Relaxed surfaces of InBeAlSiAs4 (I-4)

Miller indices refer to the conventional cell with roughly a = 5.6 Å, c = 11.2 Å. A slab's termination, or an adsorbate's site, needn't be the most stable one. Unless it was free, the lattice is the bulk crystal's, which may come from another functional.

A (001) slab (6 Al, 24 As, 6 Be, 6 In and 6 Si atoms), relaxed in r2SCAN+rVV10 with the first 20 atoms held:
48
Lattice="5.595 0 0 0 11.1899 0 0 0 31.0145" pbc="T T F"
Be 0 0 12.728
In 2.797 2.797 12.728
Be 0 5.595 12.728
In 2.797 8.392 12.728
As 4.304 1.203 14.126
As 1.291 4.392 14.126
As 4.304 6.798 14.126
As 1.291 9.987 14.126
Si 2.797 0 15.507
Al 0 2.797 15.507
Si 2.797 5.595 15.507
Al 0 8.392 15.507
As 1.595 1.506 16.889
As 4 4.089 16.889
As 1.595 7.101 16.889
As 4 9.684 16.889
In 0 0 18.286
Be 2.797 2.797 18.286
In 0 5.595 18.286
Be 2.797 8.392 18.286
In 0.481 1.368 6.774
Be 2.801 8.433 8.3
As 4.342 7.009 8.374
As 1.246 9.844 8.443
As 1.86 3.596 8.543
As 3.775 1.916 8.662
Al 2.72 0.009 9.947
Al 2.9 5.591 9.852
Si 5.57 8.388 9.894
Si 0.029 2.806 10.032
As 1.239 6.87 11.262
As 4.37 9.905 11.3
As 1.177 1.267 11.396
As 4.413 4.339 11.365
As 4.026 1.579 19.647
As 1.586 9.63 19.613
As 1.466 3.965 19.746
As 4.106 7.203 19.727
Si 0.097 8.492 20.995
Al 2.727 0.048 21.091
Si 5.498 2.692 21.107
Al 2.846 5.538 21.139
As 4.715 10.262 22.342
As 0.841 0.926 22.538
As 1.408 7.175 22.54
As 4.204 4.038 22.626
Be 0.062 5.546 22.607
In 4.126 8.067 24.183

A (100) slab (4 Al, 16 As, 4 Be, 4 In and 4 Si atoms), relaxed in r2SCAN+rVV10:
32
Lattice="5.595 0 0 0 11.1164 0 0 0 25.315" pbc="T T F"
As 4.619 10.455 7.101
As 0.914 0.976 7.271
In 3.607 4.611 8.305
Be 2.881 0.082 8.427
Si 0.043 2.483 8.78
Al 5.322 8.881 8.761
As 1.753 9.737 9.746
As 1.285 4.196 9.837
As 3.868 1.45 9.869
As 4.257 6.954 9.854
Be 0.025 5.629 11.132
In 0.02 0.014 11.236
Si 2.869 8.297 11.236
Al 2.68 2.885 11.413
As 1.336 6.952 12.395
As 4.404 4.205 12.541
As 3.989 9.763 12.774
As 1.462 1.394 12.92
Al 0.117 8.443 13.902
Si 5.524 2.739 14.079
In 2.777 5.572 14.079
Be 2.772 0.071 14.183
As 4.525 7.008 15.446
As 4.136 1.396 15.461
As 1.513 9.754 15.478
As 1.044 4.178 15.569
Si 2.754 8.041 16.535
Al 3.07 3.323 16.554
Be 5.512 5.64 16.888
In 4.785 10.169 17.01
As 1.884 6.534 18.044
As 3.774 4.897 18.214

A (001) slab (3 Al, 12 As, 3 Be, 3 In and 3 Si atoms), relaxed in r2SCAN+rVV10 with the first 8 atoms held:
24
Lattice="5.595 0 0 0 5.595 0 0 0 29.6171" pbc="T T F"
As 1.203 1.291 12.728
As 4.392 4.304 12.728
Al 2.797 0 14.11
Si 0 2.797 14.11
As 4.089 1.595 15.492
As 1.506 4 15.492
In 0 0 16.889
Be 2.797 2.797 16.889
As 1.963 1.864 7.199
As 3.632 3.731 7.199
Al 0 2.797 8.505
Si 2.797 0 8.567
As 4.368 1.154 9.946
As 1.227 4.441 9.946
In 2.797 2.797 11.236
Be 0 0 11.37
As 1.569 1.499 18.318
As 4.026 4.096 18.318
Si 2.797 0 19.675
Al 0 2.797 19.719
As 4.089 1.391 21.16
As 1.506 4.204 21.16
Be 0 0 21.462
In 2.797 2.797 23.295

A (102) slab (6 Al, 24 As, 6 Be, 6 In and 6 Si atoms), relaxed in r2SCAN+rVV10 with the first 16 atoms held:
48
Lattice="5.595 0 0 0 15.773 0 0 0 24.4743" pbc="T T F"
As 4.089 13.92 11.113
As 4.392 2.016 11.164
Be 0 3.917 11.246
Al 0 7.86 11.246
In 0 11.804 11.246
Si 0 15.747 11.246
As 4 9.75 11.316
As 4.304 5.755 11.39
As 1.291 4.049 13.085
As 1.595 7.918 13.136
In 2.797 1.933 13.217
Si 2.797 5.876 13.217
Be 2.797 9.819 13.217
Al 2.797 13.762 13.217
As 1.203 15.652 13.288
As 1.506 11.657 13.361
As 3.956 2.225 7.047
As 4.354 5.988 6.982
As 3.851 13.655 7.076
As 4.036 9.695 7.248
In 5.191 15.737 7.646
Be 5.258 7.905 7.734
Si 5.207 4.035 7.78
Al 5.187 11.774 7.761
Al 2.8 1.938 9.249
In 2.861 5.95 9.195
As 1.3 8.024 9.158
Si 2.812 9.846 9.228
As 1.6 11.89 9.158
Be 2.884 13.769 9.161
As 1.277 3.873 9.379
As 1.525 15.609 9.393
As 4.152 9.903 15.042
As 4.402 13.816 15.125
Al 0.019 3.911 15.229
As 4.031 5.784 15.235
Si 0.001 11.76 15.214
Be 0.024 15.705 15.246
As 4.34 1.789 15.346
In 0.122 7.797 15.336
Si 2.419 2.022 16.607
Be 2.44 5.855 16.745
Al 2.412 9.685 16.752
In 2.419 13.763 16.788
As 1.172 0.205 17.262
As 1.389 3.955 17.28
As 1.01 11.631 17.351
As 1.481 7.658 17.579

A (110) slab (3 Al, 12 As, 3 Be, 3 In and 3 Si atoms), relaxed in r2SCAN+rVV10 with the first 8 atoms held:
24
Lattice="6.8224 0 0 -2.234 6.4463 0 0 0 24.5079" pbc="T T F"
As 0.133 2.597 11.126
In 0 0 11.189
Be 2.294 3.223 11.189
As 2.178 5.47 11.252
As 3.396 2.362 12.952
Si 3.411 0 13.167
Al -1.117 3.223 13.167
As -1.059 5.687 13.382
As 2.284 5.946 6.98
As -0.292 2.297 7.191
In 1.993 3.484 7.593
Be 6.467 0.131 7.729
As -1.102 5.574 9.001
Al 1.234 6.426 9.111
Si 5.706 3.197 9.167
As 3.484 2.426 9.449
As 2.446 5.807 15.078
As -0.103 2.224 15.23
In 2.317 3.211 15.18
Be -2.194 6.402 15.222
Al 3.086 0.207 16.68
Si 5.373 3.402 16.693
As -1.304 5.636 17.275
As 3.41 2.498 17.553

A (211) slab (5 Al, 20 As, 5 Be, 5 In and 5 Si atoms), relaxed in r2SCAN+rVV10 with the first 15 atoms held:
40
Lattice="6.8224 0 0 -0.0601 10.4474 0 0 0 26.2467" pbc="T T F"
In 4.528 1.485 11.442
As 3.336 5.933 11.356
As 2.118 2.412 11.754
Si 3.351 8.2 12.052
As 1.115 8.984 12.141
Be 2.234 4.468 12.662
As 0.073 5.024 12.958
Al 1.117 0.736 13.273
As 5.63 1.452 13.797
In 6.762 7.451 13.883
As 4.352 8.378 14.195
Si 5.645 3.719 14.493
As 3.409 4.503 14.582
Be 4.468 10.434 15.103
As 2.367 0.543 15.399
As 3.278 7.5 7.16
As 2.319 3.432 7.872
Si 4.932 6.121 7.959
Be 4.426 3.876 8.269
As 0.932 0.016 8.596
Al 3 9.353 8.712
In 2.092 5.781 8.934
As 6.598 6.93 9.377
Si 1.261 2.163 9.542
As 5.812 2.988 9.719
Be 0 9.036 10.15
As 4.62 9.502 10.531
Al 5.653 5.181 10.871
Al 3.422 6.683 15.792
As 1.09 7.438 16.318
In 2.259 2.946 16.412
As 6.607 3.923 16.67
Si 1.172 9.748 16.975
As 5.744 10.404 17.043
Be 6.359 6.119 17.176
Al 5.202 2.177 17.719
As 4.385 6.315 18.033
In 4.166 8.827 18.36
As 3.087 2.29 18.879
As 2.182 10.378 19.088

A (121) slab (5 Al, 20 As, 5 Be, 5 In and 5 Si atoms), relaxed in r2SCAN+rVV10 with the first 14 atoms held:
40
Lattice="6.8224 0 0 0.0601 10.4474 0 0 0 26.1143" pbc="T T F"
In 2.294 4.481 11.011
As 3.414 8.835 11.135
Si 1.177 8.213 11.621
As 2.161 2.102 12.052
Be 6.822 1.498 12.231
As 1.192 6.109 12.714
Al 5.705 5.23 12.842
As 0.176 9.842 13.024
In 4.588 8.962 13.452
As 5.648 2.869 13.576
Si 3.411 2.247 14.062
As 4.455 6.583 14.493
Be 2.294 5.979 14.672
As 3.426 0.143 15.155
As 4.238 4.327 7.3
As 3.783 6.793 7.597
As 2.7 0.869 7.949
Be 2.541 3.064 7.98
Al 1.583 6.642 8.48
As 0.932 4.343 8.709
In 0.426 0.205 8.844
Si 5.509 3.866 9.23
As 6.761 8.141 9.568
Be 4.515 7.368 9.691
As 5.639 1.69 10.247
Al 3.361 0.745 10.302
As 4.683 5.44 10.732
Al 1.149 9.686 15.239
As 2.375 3.877 15.448
In 6.737 3.132 15.954
As 1.066 7.304 16.022
Si 5.609 6.743 16.56
As 6.681 0.693 16.873
Be 4.592 10.405 17.212
Al 3.744 3.511 17.411
As 5.772 4.744 17.834
In 2.481 8.191 18.005
Si 1.765 0.292 18.125
As 5.005 8.343 18.179
As 3.557 1.506 18.774
